Relaxed structures from a DFT study of interstitial C near the interface of SiO2 on 4H-SiC(1-100)

They can include metastable forms and reference structures, such as a clean host or a free molecule. Learned potentials proposed many of the starting structures, and made any amorphous part.

A periodic cell (C81H4O69Si112, charge -2), relaxed in r2SCAN:
266
Lattice="12.3112 0 0 0 10.0772 0 -0.1149 0.7693 25.09" pbc="T T T"
C 4.61 7.206 0.143
Si 7.627 5.177 0.187
Si 4.532 5.292 0.174
C 7.763 7.083 0.198
C 1.492 7.199 0.234
H 3.04 10.047 0.166
Si 1.482 5.308 0.317
Si 10.752 5.16 0.355
C 10.744 7.051 0.371
C 6.078 4.591 1.048
Si 6.098 2.706 1.137
Si 3.03 2.799 1.128
C 9.155 4.557 1.127
Si 3.06 7.78 1.13
Si 6.165 7.787 1.054
Si 9.186 2.713 1.225
Si 12.297 2.667 1.159
C 12.304 4.554 1.174
C 3.038 4.694 1.183
Si 9.214 7.774 1.198
Si 12.283 7.778 1.186
C 3.046 9.649 1.19
C 6.169 9.67 1.153
C 9.193 9.67 1.17
C 12.236 9.656 1.186
Si 1.502 0.212 2.042
Si 4.595 0.22 2.024
C 1.53 2.106 2.027
C 4.554 2.119 2.002
Si 7.666 0.206 2.09
Si 10.723 0.204 2.094
C 7.635 2.103 2.062
C 10.744 2.099 2.066
C 6.15 7.135 2.848
Si 6.112 5.236 2.881
Si 9.181 5.231 2.922
C 9.206 7.128 2.943
C 12.288 7.122 2.939
C 3.057 7.158 2.913
Si 12.285 5.221 2.956
Si 3.048 5.27 2.954
Si 1.513 2.728 3.822
Si 4.572 2.73 3.805
Si 7.651 2.725 3.833
Si 10.74 2.724 3.837
C 1.513 4.618 3.841
C 4.587 4.621 3.805
C 7.645 4.613 3.8
C 10.728 4.611 3.814
Si 1.517 7.768 3.832
Si 4.606 7.772 3.791
Si 7.663 7.754 3.82
Si 10.747 7.753 3.838
C 7.667 9.643 3.838
C 10.732 9.642 3.84
C 1.5 9.657 3.813
C 4.596 9.661 3.797
Si 3.049 0.206 4.703
Si 6.123 0.205 4.714
Si 9.201 0.201 4.736
Si 12.275 0.207 4.718
C 3.044 2.103 4.695
C 6.113 2.1 4.688
C 9.199 2.1 4.712
C 12.279 2.105 4.702
Si 7.657 5.247 5.599
Si 10.737 5.248 5.608
Si 1.508 5.251 5.629
Si 4.589 5.25 5.596
C 1.515 7.145 5.605
C 4.601 7.146 5.569
C 7.664 7.138 5.591
C 10.744 7.138 5.599
Si 3.041 2.73 6.482
Si 6.12 2.724 6.471
Si 9.204 2.727 6.501
Si 12.271 2.735 6.489
C 3.053 4.622 6.498
C 6.12 4.614 6.47
C 9.203 4.616 6.483
C 12.268 4.622 6.5
Si 3.065 7.769 6.499
Si 6.129 7.764 6.5
Si 9.208 7.764 6.499
Si 12.277 7.767 6.506
C 3.042 9.657 6.468
C 6.129 9.651 6.473
C 9.207 9.653 6.493
C 12.268 9.656 6.474
C 1.489 2.115 7.349
C 4.586 2.094 7.324
C 7.66 2.098 7.354
C 10.744 2.112 7.391
Si 1.491 10.293 7.361
Si 4.587 10.271 7.365
Si 7.666 10.279 7.38
Si 10.743 10.287 7.396
Si 3.057 5.259 8.304
Si 6.117 5.251 8.259
Si 9.209 5.252 8.28
Si 12.267 5.262 8.303
C 3.07 7.15 8.271
C 6.134 7.141 8.267
C 9.219 7.143 8.262
C 12.271 7.147 8.273
Si 1.481 2.747 9.136
Si 4.585 2.729 9.09
Si 7.65 2.723 9.139
C 7.655 4.61 9.102
Si 1.511 7.788 9.147
C 4.586 9.631 9.118
C 7.675 9.648 9.139
C 1.468 9.668 9.104
Si 10.747 2.743 9.197
C 1.495 4.641 9.171
C 4.608 4.611 9.173
C 10.729 4.633 9.219
Si 4.602 7.744 9.232
Si 7.685 7.761 9.165
Si 10.743 7.771 9.206
C 10.743 9.663 9.161
C 3.038 2.087 9.885
C 6.099 2.078 9.959
C 9.19 2.1 10.021
Si 3.022 10.275 9.958
Si 6.118 10.272 10.008
C -0.022 2.136 10.1
Si -0.043 10.307 10.083
Si 9.207 10.291 10.051
Si 7.654 5.24 10.863
C 7.749 7.133 10.933
C 1.498 7.232 10.896
Si 4.667 5.22 11.017
Si 1.539 5.32 10.963
Si 10.739 5.301 11.045
C 4.761 7.067 10.979
C 10.746 7.182 11.001
Si 3.02 2.662 11.623
C 2.898 9.615 11.633
Si 6.02 2.619 11.747
C 6.179 9.665 11.747
Si 9.193 2.703 11.801
C 3.057 4.569 11.776
C 9.132 4.575 11.786
Si 6.252 7.809 11.824
C 9.207 9.713 11.835
Si -0.013 2.781 11.934
C 6.213 4.509 11.866
C -0.013 4.681 11.933
Si 0.046 7.846 11.854
Si 9.235 7.831 11.864
C 12.197 9.696 11.857
C 2.208 8.155 11.966
C 1.567 2.028 12.646
C 4.47 1.958 12.554
C 7.593 2.108 12.644
Si 3.833 7.694 12.563
Si 1.509 10.169 12.642
C 10.715 2.13 12.719
Si 4.537 9.946 12.672
Si 7.637 10.326 12.676
Si 10.729 10.337 12.778
O 8.687 4.951 13.161
O 12.193 7.111 13.328
O 6.565 7.439 13.434
Si 7.139 4.439 13.514
O 9.117 7.581 13.515
Si 3.126 5.114 13.551
Si 0.146 5.536 13.604
O 3.992 6.452 13.629
H 10.641 2.534 13.738
O 7.314 2.832 13.902
O 2.081 2.476 13.958
Si 3.745 2.506 14.128
O 1.648 5.33 14.176
O 7.676 9.706 14.198
O 1.73 9.852 14.247
H 4.734 10.016 14.151
Si 7.775 8.078 14.316
O 4.013 4.091 14.446
O 10.809 9.88 14.372
O 11.465 5.071 14.808
O 6.645 5.113 14.87
O 4.128 1.851 15.55
Si 1.768 9.044 15.627
O 2.812 7.786 15.682
O 7.714 7.772 15.915
O 0.251 8.529 15.925
Si 11.201 9.414 15.867
O 11.043 3.071 16.447
Si 11.353 4.661 16.353
Si 6.079 5.115 16.367
O 5.052 6.368 16.499
O 9.996 8.654 16.616
O 11.521 0.587 16.837
Si 3.974 7.521 16.791
O 2.261 10.068 16.807
Si 4.182 2.762 16.888
O 5.477 3.706 16.903
O 2.956 3.807 17.099
O 10.103 5.403 17.056
O 4.627 9.005 17.117
O 0.445 4.907 17.173
Si 8.539 8.319 17.221
O 7.373 5.231 17.303
Si 11.702 2.015 17.475
Si 3.59 10.134 17.738
O 0.934 2.401 17.766
Si 1.543 3.902 17.845
O 7.794 9.607 17.945
O 4.17 1.555 17.993
Si 8.781 5.5 17.987
O 3.198 7.108 18.174
O 8.691 7.11 18.334
O 11.011 2.146 18.931
O 8.897 4.343 19.149
O 3.204 9.573 19.223
O 1.826 4.332 19.383
Si 3.329 7.984 19.529
Si 8.019 10.18 19.475
O 9.595 9.78 19.612
O 7.891 1.765 19.777
O 4.816 7.708 20.111
Si 8.562 3.232 20.31
O 11.702 8.151 20.343
O 7.005 9.292 20.445
Si 11.277 2.156 20.525
O 2.096 7.57 20.473
Si 10.679 9.368 20.732
Si 1.206 4.335 20.87
O 0.197 3.078 21.013
Si 6.095 8.044 21.037
O 11.545 10.713 21.034
O 9.9 2.773 21.11
O 0.382 5.728 21.07
Si 0.618 7.335 21.069
O 6.931 6.662 21.237
O 7.787 4.169 21.435
O 2.433 4.144 21.949
O 9.68 8.977 21.934
Si 7.804 5.64 22.157
O 9.241 6.429 22.34
O 5.464 8.343 22.492
O 0.622 7.907 22.569
Si 9.372 7.897 23.062
O 2.932 8.984 23.11
Si 2.74 4.52 23.494
Si 1.403 8.804 23.644
Si 4.474 8.935 23.601
O 4.093 5.431 23.749
O 7.318 5.471 23.709
O 0.762 10.317 23.676
O 4.977 10.498 23.721
O 7.647 0.916 23.851
O 10.493 0.888 23.882
O 1.457 5.438 23.903
O 7.991 8.248 23.888
H 10.696 5.514 24.034
O 10.646 8.137 24.04
Si 6.172 1.128 24.553
Si 11.982 1.053 24.564
Si 9.069 1.222 24.599
O 2.858 3.274 24.567
O 5.956 2.739 24.741
O -0.093 2.673 24.761
O 9.078 2.845 24.808

A periodic cell (C81H4O69Si112, charge -1, net moment 1 μB), relaxed in r2SCAN:
266
Lattice="12.3112 0 0 0 10.0772 0 -0.1149 0.7693 25.09" pbc="T T T"
C 4.618 7.202 0.145
Si 7.635 5.171 0.181
Si 4.543 5.288 0.171
C 7.77 7.077 0.194
C 1.502 7.193 0.232
H 3.047 10.043 0.168
Si 10.761 5.153 0.346
Si 1.492 5.303 0.31
C 10.752 7.045 0.363
C 6.088 4.585 1.046
Si 6.176 7.782 1.048
Si 6.108 2.701 1.134
Si 3.04 2.792 1.122
C 9.164 4.551 1.121
Si 3.068 7.774 1.125
Si -0.005 2.661 1.155
Si 9.196 2.707 1.222
C 0.001 4.547 1.168
C 3.047 4.687 1.177
Si 9.223 7.768 1.19
Si 12.291 7.771 1.177
C 3.055 9.642 1.191
C 12.245 9.649 1.188
C 6.179 9.665 1.154
C 9.203 9.663 1.173
Si 1.51 0.205 2.039
Si 4.604 0.215 2.02
C 1.539 2.098 2.024
C 4.564 2.112 1.998
Si 7.676 0.201 2.089
Si 10.733 0.197 2.094
C 7.645 2.097 2.064
C 10.753 2.092 2.066
C 6.163 7.128 2.84
Si 6.123 5.229 2.872
Si 9.19 5.224 2.912
Si 12.293 5.213 2.945
Si 3.057 5.262 2.943
C 9.215 7.12 2.936
C 12.293 7.114 2.931
C 3.066 7.151 2.907
Si 1.523 2.718 3.814
Si 4.582 2.722 3.796
Si 7.661 2.719 3.829
Si 10.751 2.716 3.833
C 1.521 4.608 3.831
C 4.598 4.611 3.794
C 7.655 4.607 3.797
C 10.736 4.603 3.808
Si 7.675 7.748 3.81
Si 10.753 7.744 3.829
Si 1.521 7.758 3.816
Si 4.619 7.765 3.771
C 1.508 9.647 3.814
C 7.678 9.637 3.842
C 10.743 9.634 3.847
C 4.606 9.654 3.797
Si 3.056 0.197 4.698
Si 6.133 0.2 4.709
Si 9.213 0.195 4.737
Si 12.288 0.197 4.722
C -0.022 2.094 4.703
C 3.054 2.092 4.69
C 6.122 2.095 4.688
C 9.209 2.094 4.716
C 4.619 7.136 5.544
Si 1.515 5.238 5.611
Si 4.599 5.24 5.576
Si 7.668 5.242 5.588
Si 10.745 5.239 5.594
C 1.518 7.133 5.589
C 7.679 7.134 5.585
C 10.746 7.128 5.591
Si -0.027 2.719 6.484
Si 3.049 2.715 6.469
Si 6.128 2.72 6.463
Si 9.216 2.723 6.497
C 3.064 4.603 6.476
C 6.128 4.608 6.462
C 9.212 4.612 6.482
C 12.276 4.608 6.488
Si 3.079 7.752 6.452
Si 6.141 7.759 6.472
Si 9.219 7.758 6.496
Si 12.278 7.753 6.487
C -0.03 9.642 6.492
C 3.052 9.642 6.471
C 6.138 9.648 6.477
C 9.219 9.649 6.505
C 1.503 2.078 7.344
C 4.593 2.092 7.327
C 7.668 2.099 7.355
C 10.756 2.106 7.399
Si 1.507 10.268 7.381
Si 4.591 10.271 7.359
Si 7.675 10.282 7.378
Si 10.758 10.282 7.407
Si 6.124 5.247 8.239
C 3.09 7.128 8.2
C 6.152 7.137 8.237
Si -0.035 5.241 8.281
Si 3.063 5.236 8.269
Si 9.218 5.252 8.271
C 9.226 7.144 8.275
C 12.267 7.135 8.254
Si 1.494 2.688 9.12
Si 4.59 2.725 9.088
Si 7.662 2.732 9.13
C 1.505 4.557 9.108
C 7.661 4.62 9.099
Si 1.538 7.749 9.077
C 4.599 9.627 9.119
C 7.682 9.658 9.148
Si 10.761 2.737 9.197
C 4.612 4.615 9.169
C 10.738 4.634 9.216
Si 4.618 7.739 9.156
Si 7.681 7.771 9.15
Si 10.756 7.772 9.207
C 1.493 9.639 9.167
C 10.753 9.658 9.188
C 3.056 2.053 9.915
C 6.109 2.092 9.967
C 9.198 2.111 10.024
Si 3.066 10.225 10.024
Si 6.124 10.282 10.001
C -0.013 2.107 10.116
Si -0.039 10.268 10.126
Si 9.214 10.304 10.062
C 1.812 7.001 10.671
Si 7.651 5.269 10.848
Si 1.552 5.211 10.869
C 4.724 7.14 10.933
C 7.692 7.166 10.932
Si 4.651 5.259 11.001
Si 10.74 5.302 11.033
C 10.702 7.194 11.022
Si 3.038 2.706 11.621
Si 6.059 2.703 11.726
Si 9.198 2.736 11.794
C 3.054 4.574 11.775
C 9.128 4.606 11.773
Si 6.185 7.822 11.827
C 3.088 9.596 11.791
C 6.141 9.701 11.767
Si -0.012 2.802 11.929
C 6.216 4.572 11.861
C -0.012 4.708 11.915
Si 3.155 7.684 11.882
Si 9.15 7.858 11.875
C 9.208 9.746 11.861
C 1.367 7.385 12.023
C 12.207 9.707 11.966
Si 12.004 7.848 12.193
C 1.598 2.062 12.644
C 4.514 2.105 12.612
C 7.601 2.15 12.639
C 10.713 2.185 12.736
Si 1.564 10.219 12.692
Si 4.588 10.295 12.652
Si 7.632 10.364 12.686
Si 10.719 10.409 12.84
O 8.701 4.986 13.15
O 3.674 6.84 13.276
Si 7.156 4.483 13.518
Si 3.024 5.374 13.477
O 6.389 7.52 13.459
O 8.95 7.614 13.508
Si 0.035 5.547 13.637
O 11.646 7.044 13.604
H 10.639 2.625 13.738
O 2.085 2.554 13.949
O 7.317 2.873 13.893
Si 3.73 2.774 14.138
H 4.634 9.824 14.053
O 1.563 5.469 14.181
O 1.744 9.775 14.245
O 7.589 9.759 14.209
Si 7.637 8.126 14.337
O 3.953 4.382 14.397
O 10.797 9.939 14.423
O 11.463 4.803 14.786
O 6.647 5.148 14.868
O 4.145 2.042 15.5
O 2.804 7.76 15.726
Si 1.77 9.017 15.659
O 7.627 7.816 15.93
O 0.244 8.529 15.932
Si 11.185 9.405 15.908
Si 11.317 4.567 16.363
Si 6.094 5.153 16.378
O 10.969 2.995 16.541
O 5.069 6.405 16.481
O 9.957 8.621 16.576
Si 3.983 7.531 16.823
O 2.275 10.087 16.785
O 11.505 0.524 16.938
Si 4.179 2.822 16.915
O 5.469 3.767 16.933
O 10.092 5.392 17.014
O 2.938 3.84 17.127
O 4.629 9.024 17.112
O 0.405 4.859 17.173
Si 8.511 8.323 17.224
O 7.392 5.241 17.299
Si 11.697 1.967 17.545
O 0.94 2.366 17.748
Si 3.591 10.147 17.738
Si 1.512 3.881 17.86
O 4.18 1.568 17.952
Si 8.801 5.498 17.987
O 7.799 9.617 17.959
O 3.231 7.113 18.209
O 8.697 7.11 18.325
O 11.056 2.135 19.011
O 8.926 4.345 19.148
O 3.198 9.593 19.216
O 1.78 4.298 19.398
Si 8.038 10.194 19.488
Si 3.338 8.008 19.555
O 9.615 9.795 19.616
O 7.909 1.778 19.774
O 4.826 7.755 20.132
Si 8.574 3.24 20.317
O 11.707 8.158 20.349
O 2.099 7.591 20.483
O 7.024 9.31 20.459
Si 11.284 2.154 20.608
Si 10.682 9.37 20.749
Si 1.2 4.332 20.901
O 9.894 2.782 21.149
O 0.195 3.08 21.105
O 0.39 5.735 21.08
Si 0.621 7.341 21.077
Si 6.116 8.065 21.053
O 11.54 10.706 21.102
O 6.942 6.676 21.234
O 7.779 4.179 21.42
O 2.455 4.151 21.945
O 9.664 8.966 21.929
Si 7.805 5.642 22.153
O 9.248 6.417 22.344
O 5.491 8.348 22.512
O 0.624 7.909 22.577
Si 9.375 7.886 23.06
O 2.944 8.976 23.107
Si 2.758 4.516 23.492
Si 1.415 8.803 23.645
Si 4.483 8.936 23.606
O 4.109 5.427 23.748
O 7.317 5.469 23.705
O 0.78 10.317 23.683
O 4.978 10.501 23.729
O 7.656 0.906 23.852
O 10.503 0.879 23.885
O 1.471 5.432 23.899
O 7.996 8.241 23.887
H 10.705 5.503 24.026
O 10.652 8.132 24.034
Si 11.992 1.048 24.563
Si 6.181 1.125 24.552
Si 9.079 1.215 24.598
O 2.871 3.268 24.563
O 5.97 2.736 24.741
O -0.086 2.668 24.761
O 9.087 2.837 24.808

A periodic cell (C81H4O69Si112, charge -1, net moment 1 μB), relaxed in r2SCAN:
266
Lattice="12.3112 0 0 0 10.0772 0 -0.1149 0.7693 25.09" pbc="T T T"
C 4.606 7.204 0.148
Si 7.628 5.176 0.182
Si 4.532 5.29 0.173
C 7.761 7.082 0.188
C 1.493 7.196 0.232
H 3.041 10.045 0.169
Si 10.753 5.156 0.349
Si 1.483 5.306 0.313
C 10.744 7.049 0.364
C 6.079 4.589 1.048
Si 6.164 7.784 1.049
Si 6.099 2.704 1.137
Si 3.031 2.796 1.127
C 9.156 4.553 1.123
Si 3.059 7.777 1.127
Si 9.187 2.71 1.223
Si 12.299 2.665 1.157
C 12.305 4.551 1.172
C 3.039 4.69 1.183
Si 9.211 7.771 1.184
Si 12.284 7.774 1.177
C 3.047 9.646 1.192
C 6.169 9.668 1.154
C 9.193 9.667 1.169
C 12.237 9.653 1.185
Si 1.502 0.21 2.039
Si 4.596 0.217 2.022
C 1.531 2.103 2.029
C 4.556 2.116 2.005
Si 7.666 0.202 2.087
Si 10.724 0.201 2.089
C 7.636 2.099 2.065
C 10.745 2.096 2.065
C 6.146 7.13 2.845
Si 6.111 5.231 2.877
Si 9.181 5.226 2.914
Si 12.285 5.216 2.95
C 9.198 7.122 2.927
C 12.286 7.118 2.932
C 3.055 7.154 2.911
Si 3.048 5.265 2.95
Si 1.516 2.724 3.819
Si 4.574 2.725 3.804
Si 7.653 2.718 3.831
Si 10.743 2.719 3.833
C 1.514 4.613 3.841
C 4.587 4.616 3.807
C 7.646 4.606 3.798
C 10.729 4.605 3.811
Si 7.66 7.748 3.806
Si 10.736 7.747 3.812
Si 1.514 7.763 3.819
Si 4.602 7.766 3.784
C 7.668 9.637 3.841
C 10.733 9.637 3.839
C 1.502 9.653 3.814
C 4.597 9.655 3.8
Si 3.05 0.201 4.7
Si 6.124 0.198 4.713
Si 9.203 0.195 4.733
Si 12.277 0.206 4.714
C 3.047 2.099 4.701
C 6.114 2.093 4.693
C 9.201 2.093 4.715
C 12.282 2.101 4.705
Si 1.507 5.242 5.625
Si 4.586 5.242 5.595
Si 7.657 5.237 5.589
Si 10.738 5.241 5.598
C 1.507 7.138 5.595
C 4.593 7.139 5.569
C 7.657 7.129 5.578
C 10.72 7.13 5.563
Si 12.245 7.761 6.447
Si 3.045 2.732 6.481
Si 6.123 2.713 6.47
Si 9.21 2.717 6.498
Si 12.277 2.733 6.487
C 3.054 4.62 6.509
C 6.12 4.601 6.467
C 9.205 4.606 6.48
C 12.27 4.615 6.503
Si 3.054 7.756 6.489
Si 6.127 7.753 6.479
Si 9.197 7.753 6.478
C 3.046 9.648 6.474
C 6.129 9.642 6.482
C 9.21 9.643 6.498
C 12.276 9.654 6.478
C 4.587 2.085 7.337
Si 1.504 0.237 7.354
C 1.499 2.118 7.353
C 7.664 2.087 7.359
C 10.752 2.102 7.398
Si 4.586 10.265 7.368
Si 7.67 10.27 7.379
Si 10.751 10.278 7.398
Si 6.12 5.228 8.246
C 6.132 7.119 8.242
C 9.191 7.128 8.245
C 12.203 7.135 8.181
Si -0.034 5.249 8.307
Si 3.046 5.243 8.325
Si 9.212 5.237 8.268
C 3.041 7.138 8.284
Si 1.425 7.838 8.991
Si 4.591 2.701 9.103
Si 7.665 2.711 9.136
C 7.66 4.597 9.101
Si 7.669 7.746 9.15
C 4.602 9.606 9.132
C 7.682 9.635 9.148
C 1.493 9.703 9.109
Si 1.496 2.703 9.151
Si 10.759 2.729 9.196
C 1.506 4.596 9.197
C 4.612 4.594 9.18
C 10.734 4.621 9.215
Si 4.616 7.723 9.18
Si 10.705 7.748 9.171
C 10.753 9.641 9.176
C 3.061 2.015 9.935
C 6.114 2.065 9.976
C 9.202 2.086 10.028
Si 3.063 10.183 10.028
Si 6.132 10.257 10.01
C -0.019 2.107 10.118
Si -0.03 10.285 10.093
Si 9.218 10.278 10.058
C 1.025 7.422 10.651
Si 7.669 5.226 10.855
C 4.797 7.085 10.943
C 7.701 7.123 10.925
Si 1.616 5.098 11.047
Si 4.682 5.189 11.013
Si 10.745 5.259 11.036
C 10.588 7.143 10.976
C 1.959 6.757 11.474
Si 3.092 2.607 11.657
Si 6.081 2.651 11.744
Si 9.217 2.69 11.805
C 3.162 4.431 11.836
C 9.144 4.558 11.783
Si 6.246 7.785 11.826
Si 12.064 7.843 11.803
C 3.102 9.493 11.828
C 6.166 9.656 11.772
C 6.244 4.521 11.871
C -0.019 4.619 11.945
Si 9.143 7.816 11.874
C 9.219 9.7 11.851
C 12.242 9.683 11.916
Si -0.009 2.738 11.952
Si 3.374 7.597 11.991
C 4.559 2.007 12.646
C 1.625 1.993 12.661
C 7.625 2.106 12.65
C 10.724 2.109 12.748
Si 1.571 10.158 12.699
Si 4.62 10.218 12.681
Si 7.659 10.326 12.69
Si 10.742 10.331 12.828
O 8.719 4.948 13.158
O 12.127 7.13 13.281
O 3.775 6.791 13.411
Si 7.178 4.441 13.526
Si 3.102 5.302 13.503
O 6.45 7.482 13.455
O 9.009 7.57 13.519
Si 0.166 5.559 13.579
H 10.647 2.537 13.757
O 7.34 2.831 13.904
O 2.123 2.462 13.973
H 4.661 9.711 14.071
Si 3.767 2.701 14.16
O 1.643 5.343 14.211
O 1.717 9.677 14.243
O 7.629 9.72 14.211
Si 7.691 8.088 14.344
O 4.019 4.302 14.433
O 10.806 9.844 14.399
O 11.479 5.111 14.796
O 6.661 5.117 14.867
O 4.18 1.982 15.531
Si 1.752 8.973 15.686
O 2.779 7.712 15.766
O 7.666 7.795 15.938
Si 11.187 9.41 15.912
O 0.225 8.504 15.989
Si 11.381 4.692 16.343
O 11.064 3.099 16.435
Si 6.115 5.124 16.38
O 5.078 6.37 16.488
O 9.96 8.675 16.635
O 11.526 0.609 16.831
Si 3.985 7.49 16.837
O 2.277 10.071 16.775
Si 4.214 2.793 16.93
O 5.514 3.73 16.95
O 2.989 3.833 17.131
O 10.145 5.436 17.071
O 4.623 8.991 17.111
O 0.478 4.928 17.157
Si 8.508 8.333 17.248
O 7.43 5.239 17.274
Si 11.716 2.041 17.468
O 0.955 2.417 17.738
Si 3.592 10.123 17.733
Si 1.557 3.92 17.849
O 4.187 1.54 17.972
Si 8.818 5.512 17.996
O 7.764 9.616 17.969
O 3.251 7.069 18.231
O 8.687 7.119 18.348
O 11.035 2.169 18.926
O 8.918 4.352 19.151
O 3.185 9.566 19.206
O 1.822 4.337 19.389
Si 8.02 10.197 19.495
Si 3.338 7.987 19.563
O 9.597 9.792 19.607
O 7.894 1.78 19.779
O 4.825 7.755 20.147
Si 8.572 3.242 20.312
O 11.703 8.152 20.336
Si 11.288 2.161 20.526
O 2.096 7.577 20.489
O 7.019 9.313 20.478
Si 10.683 9.373 20.726
Si 1.208 4.338 20.878
O 0.205 3.078 21.024
O 11.552 10.715 21.024
O 9.909 2.775 21.108
O 0.381 5.73 21.074
Si 0.613 7.337 21.073
Si 6.113 8.063 21.067
O 6.94 6.673 21.24
O 7.793 4.177 21.43
O 2.44 4.147 21.948
O 9.684 8.98 21.928
Si 7.811 5.644 22.157
O 9.249 6.429 22.341
O 5.488 8.342 22.526
O 0.613 7.91 22.572
Si 9.377 7.899 23.056
O 2.934 8.976 23.106
Si 2.746 4.517 23.493
Si 1.404 8.803 23.641
Si 4.472 8.937 23.609
O 7.32 5.469 23.707
O 0.767 10.318 23.677
O 4.967 10.503 23.729
O 4.097 5.429 23.751
O 7.644 0.912 23.851
O 10.494 0.886 23.881
O 1.461 5.434 23.902
O 7.995 8.248 23.881
H 10.697 5.507 24.029
O 10.65 8.139 24.036
Si 6.17 1.128 24.552
Si 11.983 1.052 24.56
Si 9.069 1.22 24.594
O 2.861 3.271 24.568
O 5.957 2.738 24.744
O -0.091 2.671 24.762
O 9.077 2.842 24.808
